Relaxed point defects in Sr3Se2As2Zn2 (R-3m)

Each is one defect in a periodic cell, named by the atoms that it adds and removes. Nearby atoms may have rearranged, and its site needn't be the most stable one. Unless it was free, the lattice is the bulk crystal's, which may come from another functional.

One Se vacancy (As14Se13Sr21Zn14, net moment 0.3 μB), relaxed in r2SCAN+rVV10:
62
Lattice="10.7045 -3.7082 0 -8.5636 -7.4163 0 -17.1273 -19.7769 -14.5349" pbc="T T T"
Sr -17.127 -27.185 -14.533
Se -19.265 -25.956 -12.695
Se -14.988 -25.955 -12.695
Se -10.693 -25.96 -12.698
Se -17.128 -22.252 -12.695
Se -12.853 -22.257 -12.698
Se -8.566 -22.238 -12.698
Se -14.986 -18.541 -12.69
Sr -12.842 -24.723 -10.839
Sr -19.267 -21.009 -10.84
Sr -14.986 -21.014 -10.838
Sr -10.708 -21.014 -10.84
Sr -6.422 -21.012 -10.838
Sr -12.844 -17.304 -10.839
Sr -8.563 -17.305 -10.836
As -17.126 -19.777 -8.901
As -12.845 -19.777 -8.902
As -8.563 -19.778 -8.901
As -14.984 -16.068 -8.9
As -10.703 -16.067 -8.901
As -6.421 -16.07 -8.899
As -2.141 -16.068 -8.9
Zn -14.985 -18.541 -8.202
Zn -10.703 -18.54 -8.2
Zn -6.421 -18.544 -8.197
Zn -12.842 -14.831 -8.197
Zn -8.561 -14.833 -8.201
Zn -4.282 -14.832 -8.197
Zn 0.001 -14.833 -8.201
Zn -14.985 -16.067 -6.333
Zn -10.706 -16.068 -6.335
Zn -6.424 -16.073 -6.333
Zn -2.145 -16.067 -6.333
Zn -8.565 -12.36 -6.333
Zn -4.283 -12.36 -6.335
Zn -0.002 -12.36 -6.335
As -12.842 -14.828 -5.624
As -8.564 -14.833 -5.628
As -4.289 -14.831 -5.624
As -0.001 -14.833 -5.628
As -6.424 -11.124 -5.628
As -2.142 -11.124 -5.629
As 2.141 -11.132 -5.623
Sr -6.428 -13.593 -3.702
Sr -2.143 -13.597 -3.696
Sr -8.565 -9.895 -3.703
Sr -4.282 -9.887 -3.696
Sr 0.001 -9.89 -3.696
Sr 4.281 -9.888 -3.693
Sr -2.136 -6.178 -3.702
Se 0.007 -12.375 -1.846
Se -6.434 -8.665 -1.845
Se -2.132 -8.639 -1.846
Se 2.135 -8.636 -1.845
Se -4.265 -4.947 -1.845
Se 4.265 -4.943 -1.846
Sr -4.284 -7.419 0.001
Sr 4.286 -7.417 0.001
Sr -2.134 -3.713 0.001
Sr 2.134 -3.712 0.001
Sr 6.423 -3.708 -0.003
Sr 10.703 -3.705 0.001
